Relaxed structures from a DFT study of interstitial He at the intrinsic stacking fault on (111) in Ge (Fd-3m)

They can include metastable forms, forms that only their symmetry keeps from distorting, and reference structures, such as a clean host or a free molecule. Many lattices were held, and may come from another functional. Learned potentials proposed many of the starting structures, and made any amorphous part.

A periodic cell with the fault and a point defect at one site (192 Ge and 1 He atoms), relaxed in r2SCAN:
193
Lattice="12.0491 -6.9566 0 0 13.9131 0 0 0 26.2725" pbc="T T T"
He 2.009 1.162 1.621
Ge 10.039 -3.477 2.443
Ge 8.039 0 2.441
Ge 12.044 0.008 2.439
Ge 6.024 3.48 2.442
Ge 10.034 3.473 2.44
Ge 4.017 6.964 2.441
Ge 8.023 6.957 2.441
Ge 2.006 10.433 2.443
Ge 6.027 10.428 2.439
Ge 4.054 -0.022 2.456
Ge 2.007 3.524 2.457
Ge 12.008 6.934 2.455
Ge 12.042 -4.634 3.266
Ge 6.05 -1.175 3.271
Ge 10.044 -1.158 3.261
Ge 4.022 2.323 3.265
Ge 8.03 2.316 3.261
Ge 12.045 2.324 3.261
Ge 2.006 5.829 3.272
Ge 6.019 5.798 3.261
Ge 10.013 5.783 3.272
Ge 4.017 9.279 3.261
Ge 8.034 9.273 3.261
Ge 2.007 12.747 3.265
Ge 12.045 -4.636 5.722
Ge 6.027 -1.162 5.728
Ge 10.04 -1.159 5.721
Ge 4.018 2.32 5.722
Ge 8.031 2.318 5.721
Ge 12.046 2.32 5.721
Ge 2.006 5.802 5.729
Ge 6.021 5.798 5.721
Ge 10.034 5.795 5.729
Ge 4.015 9.276 5.721
Ge 8.031 9.274 5.721
Ge 2.007 12.751 5.721
Ge 10.039 -5.797 6.541
Ge 4.016 -2.319 6.541
Ge 8.035 -2.321 6.543
Ge 12.047 -2.318 6.541
Ge 2.008 1.16 6.536
Ge 6.025 1.159 6.541
Ge 10.04 1.16 6.539
Ge 4.015 4.639 6.541
Ge 8.027 4.636 6.544
Ge 12.047 4.638 6.541
Ge 2.006 8.121 6.543
Ge 6.023 8.117 6.539
Ge 8.032 -2.321 8.999
Ge 12.048 -2.319 8.998
Ge 2.006 1.158 8.993
Ge 6.022 1.158 8.997
Ge 10.039 1.158 8.996
Ge 4.014 4.637 8.998
Ge 8.028 4.636 8.999
Ge 12.046 4.637 8.997
Ge 2.006 8.117 8.999
Ge 6.023 8.115 8.996
Ge 10.039 8.114 8.998
Ge 4.015 11.593 8.997
Ge 10.041 -3.479 9.819
Ge -0.001 0 9.819
Ge 4.014 -0.001 9.817
Ge 8.031 -0.001 9.818
Ge 12.048 0 9.82
Ge 2.007 3.477 9.818
Ge 6.022 3.477 9.822
Ge 10.038 3.477 9.818
Ge 4.015 6.957 9.818
Ge 8.031 6.956 9.818
Ge 2.006 10.436 9.819
Ge 6.023 10.434 9.82
Ge 6.025 -3.479 12.296
Ge 10.042 -3.479 12.294
Ge 0.001 0 12.295
Ge 4.016 0 12.293
Ge 8.033 0 12.294
Ge 2.009 3.478 12.294
Ge 6.024 3.478 12.297
Ge 10.041 3.477 12.294
Ge 0 6.957 12.296
Ge 4.017 6.956 12.294
Ge 8.033 6.956 12.294
Ge 2.008 10.435 12.295
Ge 8.032 -2.32 13.119
Ge 2.008 1.159 13.121
Ge 6.023 1.158 13.121
Ge 10.039 1.158 13.121
Ge 0 4.636 13.12
Ge 4.015 4.637 13.121
Ge 8.032 4.637 13.12
Ge 12.048 4.637 13.12
Ge 2.008 8.115 13.12
Ge 6.024 8.114 13.12
Ge 10.04 8.115 13.12
Ge 4.015 11.593 13.12
Ge 10.041 -5.797 15.596
Ge 4.016 -2.319 15.596
Ge 8.033 -2.318 15.595
Ge 2.009 1.16 15.597
Ge 6.025 1.159 15.596
Ge 10.041 1.159 15.597
Ge 0.001 4.637 15.596
Ge 4.017 4.638 15.597
Ge 8.034 4.638 15.596
Ge 2.009 8.115 15.596
Ge 6.025 8.115 15.596
Ge 0 11.593 15.596
Ge 6.026 -3.478 16.417
Ge 10.041 -3.478 16.416
Ge 0.001 0 16.418
Ge 4.018 0 16.419
Ge 8.034 0 16.419
Ge 2.009 3.479 16.419
Ge 6.027 3.479 16.417
Ge 10.043 3.478 16.419
Ge 0.002 6.956 16.418
Ge 4.018 6.956 16.419
Ge 8.034 6.957 16.419
Ge 2.009 10.434 16.417
Ge 6.024 -3.478 18.874
Ge 10.039 -3.477 18.872
Ge 0 0 18.874
Ge 4.017 0 18.876
Ge 8.033 0 18.876
Ge 2.008 3.479 18.876
Ge 6.027 3.479 18.873
Ge 10.042 3.479 18.876
Ge 0 6.956 18.875
Ge 4.017 6.956 18.876
Ge 8.033 6.957 18.876
Ge 2.008 10.432 18.873
Ge 8.033 -4.637 19.694
Ge 12.047 -4.636 19.689
Ge 6.026 -1.16 19.695
Ge 10.042 -1.159 19.693
Ge 4.02 2.321 19.689
Ge 8.034 2.319 19.694
Ge 2.009 5.798 19.695
Ge 6.026 5.797 19.693
Ge 10.042 5.798 19.694
Ge 0.001 9.275 19.694
Ge 4.017 9.275 19.694
Ge 2.009 12.751 19.689
Ge 12.043 -4.634 22.147
Ge 4.022 2.323 22.147
Ge 2.008 12.748 22.146
Ge 8.031 -4.636 22.153
Ge 6.025 -1.159 22.154
Ge 10.04 -1.158 22.153
Ge 8.033 2.321 22.154
Ge 2.007 5.799 22.155
Ge 6.025 5.798 22.153
Ge 10.041 5.798 22.154
Ge -0.001 9.275 22.154
Ge 4.016 9.276 22.153
Ge 2.009 1.16 22.94
Ge 10.039 -5.795 22.972
Ge 4.017 -2.319 22.972
Ge 8.033 -2.318 22.975
Ge 12.048 -2.317 22.972
Ge 6.026 1.16 22.973
Ge 10.04 1.16 22.974
Ge 4.017 4.641 22.972
Ge 8.033 4.64 22.974
Ge 2.008 8.118 22.975
Ge 6.024 8.116 22.974
Ge 0 11.594 22.972
Ge 4.018 -2.319 25.432
Ge 8.034 -2.319 25.434
Ge 12.048 -2.315 25.432
Ge 2.007 1.161 25.385
Ge 6.026 1.158 25.432
Ge 10.039 1.161 25.434
Ge 4.014 4.642 25.431
Ge 8.028 4.638 25.434
Ge 12.045 4.637 25.431
Ge 2.007 8.12 25.435
Ge 6.022 8.116 25.434
Ge 10.037 8.115 25.431
Ge 4.022 -0.002 26.249
Ge 2.007 3.486 26.248
Ge 12.042 6.953 26.246
Ge 6.026 -3.479 26.251
Ge 10.042 -3.478 26.255
Ge 8.034 0 26.254
Ge 6.021 3.479 26.253
Ge 10.038 3.479 26.253
Ge -0.001 6.96 26.252
Ge 4.015 6.96 26.253
Ge 8.03 6.957 26.253
Ge 2.007 10.439 26.254

A periodic cell with the fault and a point defect at one site (192 Ge and 1 He atoms), relaxed in r2SCAN:
193
Lattice="12.0491 -6.9566 0 0 13.9131 0 0 0 26.2725" pbc="T T T"
He 4.015 2.321 0.793
Ge 10.038 -3.477 2.435
Ge 0.002 0.001 2.432
Ge 4.016 -0.008 2.44
Ge 8.03 0.001 2.433
Ge 12.046 0.001 2.433
Ge 2.001 3.482 2.439
Ge 6.03 3.481 2.439
Ge 10.042 3.479 2.435
Ge 4.016 6.953 2.434
Ge 8.034 6.957 2.436
Ge 2.008 10.432 2.436
Ge 6.023 10.432 2.434
Ge 8.032 -4.638 3.253
Ge 12.046 -4.636 3.255
Ge 6.024 -1.163 3.255
Ge 10.038 -1.158 3.252
Ge 4.016 2.319 3.302
Ge 8.035 2.321 3.255
Ge 2.004 5.798 3.255
Ge 6.027 5.798 3.256
Ge 10.043 5.799 3.252
Ge -0.001 9.275 3.253
Ge 4.016 9.272 3.253
Ge 2.008 12.75 3.255
Ge 8.032 -4.638 5.714
Ge 12.046 -4.639 5.714
Ge 6.024 -1.162 5.714
Ge 10.04 -1.16 5.713
Ge 4.015 2.318 5.747
Ge 8.033 2.318 5.715
Ge 2.006 5.799 5.715
Ge 6.025 5.798 5.715
Ge 10.04 5.797 5.713
Ge -0.001 9.275 5.714
Ge 4.016 9.275 5.713
Ge 2.006 12.752 5.714
Ge 10.04 -5.798 6.533
Ge 4.016 -2.319 6.532
Ge 8.033 -2.319 6.533
Ge 2.002 1.156 6.54
Ge 6.029 1.156 6.539
Ge 10.041 1.158 6.533
Ge -0.001 4.637 6.532
Ge 4.016 4.644 6.539
Ge 8.033 4.638 6.532
Ge 12.048 4.637 6.533
Ge 2.008 8.117 6.533
Ge 6.024 8.117 6.534
Ge 8.032 -2.321 8.99
Ge 12.048 -2.32 8.989
Ge 2.003 1.156 8.994
Ge 6.025 1.157 8.994
Ge 10.04 1.158 8.99
Ge 4.015 4.64 8.994
Ge 8.032 4.637 8.989
Ge 12.047 4.636 8.99
Ge 2.007 8.115 8.99
Ge 6.023 8.116 8.99
Ge 10.039 8.115 8.99
Ge 4.015 11.592 8.99
Ge 6.024 -3.479 9.813
Ge 10.041 -3.479 9.811
Ge 4.015 -0.001 9.812
Ge 8.034 -0.002 9.814
Ge 2.007 3.478 9.812
Ge 6.024 3.478 9.812
Ge 10.04 3.477 9.811
Ge 0 6.956 9.812
Ge 4.016 6.958 9.815
Ge 8.032 6.956 9.812
Ge 12.046 6.954 9.815
Ge 2.007 10.434 9.812
Ge 6.025 -3.478 12.289
Ge 10.042 -3.478 12.287
Ge 0 0 12.291
Ge 4.017 -0.001 12.287
Ge 8.034 -0.001 12.289
Ge 2.009 3.479 12.287
Ge 6.026 3.478 12.288
Ge 10.041 3.478 12.287
Ge 0.001 6.957 12.288
Ge 4.017 6.958 12.29
Ge 8.033 6.957 12.287
Ge 2.008 10.435 12.287
Ge 10.04 -5.797 13.114
Ge 8.033 -2.32 13.114
Ge 2.008 1.159 13.113
Ge 6.024 1.158 13.113
Ge 10.041 1.159 13.114
Ge 0 4.637 13.114
Ge 4.016 4.637 13.114
Ge 8.033 4.638 13.114
Ge 2.008 8.116 13.114
Ge 6.025 8.116 13.115
Ge -0.001 11.593 13.114
Ge 4.015 11.593 13.114
Ge 10.041 -5.796 15.59
Ge 4.016 -2.319 15.59
Ge 8.033 -2.319 15.59
Ge 2.009 1.16 15.589
Ge 6.024 1.16 15.589
Ge 10.041 1.16 15.59
Ge 0.001 4.638 15.59
Ge 4.017 4.638 15.589
Ge 8.033 4.638 15.59
Ge 2.009 8.116 15.59
Ge 6.025 8.116 15.59
Ge 0 11.594 15.589
Ge 6.026 -3.477 16.412
Ge 10.042 -3.477 16.411
Ge 0.002 0.001 16.41
Ge 4.018 0 16.412
Ge 8.033 0.001 16.41
Ge 2.01 3.479 16.412
Ge 6.026 3.479 16.412
Ge 10.042 3.479 16.411
Ge 0.001 6.957 16.412
Ge 4.018 6.957 16.411
Ge 8.034 6.958 16.412
Ge 2.009 10.435 16.412
Ge 6.024 -3.479 18.869
Ge 10.04 -3.478 18.868
Ge 0.001 0.001 18.867
Ge 4.016 0.001 18.869
Ge 8.031 0.001 18.867
Ge 2.009 3.478 18.869
Ge 6.024 3.478 18.869
Ge 10.041 3.479 18.868
Ge 0 6.957 18.868
Ge 4.016 6.955 18.867
Ge 8.033 6.957 18.868
Ge 2.008 10.434 18.868
Ge 8.034 -4.637 19.687
Ge 2.009 -1.16 19.686
Ge 6.025 -1.16 19.686
Ge 10.039 -1.158 19.684
Ge 0 2.32 19.686
Ge 4.017 2.319 19.69
Ge 8.034 2.32 19.686
Ge 2.008 5.797 19.686
Ge 6.026 5.798 19.686
Ge 10.044 5.799 19.684
Ge 0 9.276 19.687
Ge 4.017 9.273 19.685
Ge 8.033 -4.638 22.147
Ge 2.008 -1.16 22.145
Ge 6.024 -1.161 22.146
Ge 10.037 -1.157 22.142
Ge -0.001 2.319 22.145
Ge 4.017 2.319 22.149
Ge 8.033 2.319 22.145
Ge 2.007 5.797 22.146
Ge 6.025 5.797 22.145
Ge 10.045 5.8 22.143
Ge 0 9.275 22.146
Ge 4.016 9.271 22.143
Ge 10.041 -5.796 22.966
Ge 8.033 -2.319 22.966
Ge 12.045 -2.317 22.958
Ge 2.007 1.158 22.964
Ge 6.028 1.158 22.965
Ge 10.041 1.161 22.966
Ge 4.017 4.641 22.965
Ge 8.038 4.641 22.958
Ge 2.008 8.116 22.966
Ge 6.026 8.115 22.966
Ge 0.002 11.594 22.966
Ge 4.016 11.589 22.958
Ge 10.042 -5.794 25.426
Ge 8.029 -2.32 25.426
Ge 12.022 -2.304 25.415
Ge 2.002 1.156 25.421
Ge 6.031 1.156 25.421
Ge 10.038 1.163 25.425
Ge 4.016 4.643 25.422
Ge 8.06 4.653 25.415
Ge 2.006 8.112 25.426
Ge 6.026 8.112 25.426
Ge 0.004 11.593 25.426
Ge 4.016 11.563 25.416
Ge 10.033 -3.478 26.248
Ge 4.017 -0.045 26.231
Ge 8.034 -0.002 26.245
Ge 12.044 0.007 26.246
Ge 1.969 3.501 26.23
Ge 6.066 3.502 26.23
Ge 10.049 3.479 26.248
Ge 4.016 6.957 26.245
Ge 8.038 6.963 26.248
Ge 2.005 10.427 26.248
Ge 6.028 10.427 26.246
Ge -0.001 13.912 26.243
